Relaxed structures: Fm-3m Ag(110) on Pmn21 WTe2(001)

11 cells of Ag(110) on 6 of WTe2(001), with [2-2-1] along [310]; the film is strained by +2.7% and −1.1% in the plane and −0.3% along its normal. The learned potential PET-MAD placed the film on the substrate, for up to three pairs of terminations. DFT then relaxed up to 6 Å on each side of the interface, with the rest of the substrate held and the rest of the film rigid, and the same atoms of each slab alone.

The interface (Ag88Te48W24), relaxed in r2SCAN+rVV10:
160
Lattice="10.4899 6.2794 0 -10.4899 6.2794 0 0 0 38.4" pbc="T T F"
Te -1.74 1.877 7.451
Te 1.756 1.877 7.451
Te -5.237 8.157 7.451
Te -1.74 8.157 7.451
Te 1.756 8.157 7.451
Te 5.253 8.157 7.451
Te -6.99 4.989 8.058
Te -3.493 4.989 8.058
Te 0.003 4.989 8.058
Te 3.5 4.989 8.058
Te 6.997 4.989 8.058
Te 0.003 11.268 8.058
W -3.49 2.506 9.426
W 0.007 2.506 9.426
W 3.503 2.506 9.426
W -3.49 8.785 9.426
W 0.007 8.785 9.426
W 3.503 8.785 9.426
W -8.743 6.552 9.638
W -5.247 6.552 9.638
W -1.75 6.552 9.638
W 1.747 6.552 9.638
W 5.243 6.552 9.638
W 8.74 6.552 9.638
Te -5.249 4.063 10.993
Te -1.752 4.063 10.993
Te 1.744 4.063 10.993
Te 5.241 4.063 10.993
Te -1.753 10.343 10.993
Te 1.744 10.343 10.993
Te 0 0.895 11.615
Te -6.993 7.175 11.615
Te -3.497 7.175 11.615
Te 0 7.175 11.615
Te 3.497 7.175 11.615
Te 6.993 7.175 11.615
Te -6.968 4.534 14.648
Te -3.509 4.542 14.646
Te 0.023 4.518 14.644
Te 3.482 4.541 14.644
Te -0.023 10.83 14.63
Te 7.004 4.548 14.656
Te -1.749 1.474 15.208
Te -5.244 7.747 15.228
Te 1.739 7.75 15.191
Te 1.762 1.417 15.287
Te -1.756 7.701 15.267
Te 5.252 7.697 15.288
W -5.232 3.925 16.648
W 1.755 3.908 16.641
W 5.233 3.948 16.609
W -1.749 3.96 16.608
W -1.741 10.186 16.631
W 1.738 10.234 16.59
W -6.893 6.158 16.82
W -3.581 6.16 16.823
W 0.063 6.165 16.795
W 3.388 6.184 16.792
W 7.106 6.184 16.808
W -0.082 12.458 16.797
Te 3.53 2.348 18.206
Te -3.47 2.377 18.202
Te -0.017 2.361 18.195
Te -3.506 8.634 18.175
Te 0.022 8.635 18.15
Te 3.461 8.658 18.162
Te -8.742 5.588 18.716
Te -1.746 5.611 18.736
Te 5.236 5.602 18.693
Te 1.736 5.544 18.788
Te 8.75 5.493 18.806
Te -5.235 5.539 18.868
Ag -4.565 3.429 20.968
Ag -5.69 7.676 21.013
Ag -2.817 8.208 20.99
Ag 0.101 8.702 20.991
Ag 3.029 9.19 20.972
Ag -1.744 4.014 21.103
Ag -8.512 7.075 21.145
Ag 3.914 5.225 21.218
Ag 6.785 5.835 21.208
Ag 9.65 6.478 21.245
Ag 1.058 4.6 21.261
Ag -6.544 5.246 22.359
Ag -3.713 5.836 22.366
Ag -0.878 6.431 22.398
Ag 1.996 7.004 22.444
Ag 1.1 10.944 22.4
Ag -2.771 1.849 22.52
Ag 2.987 2.966 22.547
Ag 5.843 3.537 22.508
Ag 4.871 7.567 22.473
Ag -1.774 10.381 22.467
Ag 0.101 2.403 22.577
Ag 2.977 9.282 23.848
Ag -4.661 3.586 23.862
Ag -1.804 4.158 23.914
Ag -8.461 6.934 23.933
Ag -5.605 7.503 23.876
Ag -2.753 8.09 23.86
Ag 0.112 8.687 23.853
Ag 1.056 4.723 23.984
Ag 3.917 5.285 23.967
Ag 6.789 5.829 23.967
Ag 9.657 6.375 23.983
Ag -6.558 5.251 25.328
Ag -3.706 5.839 25.327
Ag -0.849 6.43 25.338
Ag 2.018 7.014 25.345
Ag 4.879 7.578 25.346
Ag -1.799 10.368 25.35
Ag 1.072 10.944 25.34
Ag -2.754 1.858 25.361
Ag 0.11 2.41 25.387
Ag 2.976 2.966 25.371
Ag 5.83 3.527 25.354
Ag -4.657 3.552 26.785
Ag -1.796 4.123 26.785
Ag 1.065 4.694 26.785
Ag 3.926 5.265 26.785
Ag 6.787 5.836 26.785
Ag 9.647 6.407 26.785
Ag -8.472 6.977 26.785
Ag -5.611 7.548 26.785
Ag -2.75 8.119 26.785
Ag 0.111 8.69 26.785
Ag 2.972 9.261 26.785
Ag -2.745 1.84 28.199
Ag 0.116 2.411 28.199
Ag 2.977 2.982 28.199
Ag 5.838 3.552 28.199
Ag -6.559 5.265 28.199
Ag -3.698 5.836 28.199
Ag -0.838 6.407 28.199
Ag 2.023 6.977 28.199
Ag 4.884 7.548 28.199
Ag -1.791 10.403 28.199
Ag 1.07 10.973 28.199
Ag -4.653 3.553 29.695
Ag -1.792 4.123 29.695
Ag 1.069 4.694 29.695
Ag 3.93 5.265 29.695
Ag 6.79 5.836 29.695
Ag 9.651 6.407 29.695
Ag -8.468 6.978 29.695
Ag -5.607 7.549 29.695
Ag -2.746 8.119 29.695
Ag 0.115 8.69 29.695
Ag 2.976 9.261 29.695
Ag -2.749 1.84 31.002
Ag 0.112 2.411 31.002
Ag 2.973 2.982 31.002
Ag 5.834 3.553 31.002
Ag -6.564 5.265 31.002
Ag -3.703 5.836 31.002
Ag -0.842 6.407 31.002
Ag 2.019 6.978 31.002
Ag 4.88 7.549 31.002
Ag -1.795 10.403 31.002
Ag 1.065 10.974 31.002

The strained slab of Fm-3m Ag(110) alone (Ag88), relaxed in r2SCAN+rVV10:
88
Lattice="10.4899 6.2794 0 -10.4899 6.2794 0 0 0 23.04" pbc="T T F"
Ag -4.657 3.59 6.582
Ag -1.795 4.158 6.58
Ag 1.066 4.727 6.582
Ag 3.929 5.298 6.581
Ag 6.788 5.867 6.581
Ag 9.649 6.442 6.582
Ag -8.471 7.014 6.582
Ag -5.607 7.583 6.58
Ag -2.75 8.154 6.582
Ag 0.113 8.724 6.583
Ag 2.972 9.295 6.581
Ag -2.746 1.874 7.884
Ag 0.113 2.445 7.89
Ag 2.977 3.016 7.889
Ag 5.837 3.586 7.892
Ag -6.564 5.301 7.887
Ag -3.699 5.87 7.89
Ag -0.838 6.44 7.887
Ag 2.025 7.01 7.887
Ag 4.885 7.582 7.886
Ag -1.792 10.436 7.888
Ag 1.068 11.009 7.887
Ag -4.654 3.585 9.391
Ag -1.793 4.157 9.389
Ag 1.071 4.726 9.391
Ag 3.929 5.3 9.39
Ag 6.792 5.871 9.39
Ag 9.651 6.439 9.391
Ag -8.472 7.014 9.39
Ag -5.606 7.58 9.39
Ag -2.742 8.151 9.391
Ag 0.117 8.723 9.39
Ag 2.979 9.292 9.387
Ag -2.747 1.874 10.796
Ag 0.111 2.445 10.799
Ag 2.978 3.013 10.798
Ag 5.839 3.584 10.798
Ag -6.562 5.299 10.797
Ag -3.699 5.869 10.8
Ag -0.837 6.437 10.798
Ag 2.02 7.01 10.797
Ag 4.882 7.58 10.798
Ag -1.79 10.435 10.798
Ag 1.071 11.003 10.796
Ag -4.654 3.584 12.242
Ag -1.793 4.154 12.242
Ag 1.068 4.725 12.242
Ag 3.929 5.296 12.242
Ag 6.79 5.867 12.242
Ag 9.65 6.438 12.242
Ag -8.468 7.009 12.242
Ag -5.607 7.58 12.242
Ag -2.747 8.15 12.242
Ag 0.114 8.721 12.242
Ag 2.975 9.292 12.242
Ag -2.742 1.871 13.656
Ag 0.119 2.442 13.656
Ag 2.98 3.013 13.656
Ag 5.841 3.584 13.656
Ag -6.556 5.296 13.656
Ag -3.695 5.867 13.656
Ag -0.834 6.438 13.656
Ag 2.026 7.009 13.656
Ag 4.887 7.58 13.656
Ag -1.788 10.434 13.656
Ag 1.073 11.005 13.656
Ag -4.65 3.584 15.153
Ag -1.789 4.155 15.153
Ag 1.072 4.726 15.153
Ag 3.933 5.297 15.153
Ag 6.793 5.867 15.153
Ag 9.654 6.438 15.153
Ag -8.465 7.009 15.153
Ag -5.604 7.58 15.153
Ag -2.743 8.151 15.153
Ag 0.118 8.722 15.153
Ag 2.979 9.293 15.153
Ag -2.746 1.871 16.46
Ag 0.115 2.442 16.46
Ag 2.976 3.013 16.46
Ag 5.837 3.584 16.46
Ag -6.561 5.297 16.46
Ag -3.7 5.867 16.46
Ag -0.839 6.438 16.46
Ag 2.022 7.009 16.46
Ag 4.883 7.58 16.46
Ag -1.792 10.434 16.46
Ag 1.069 11.005 16.46
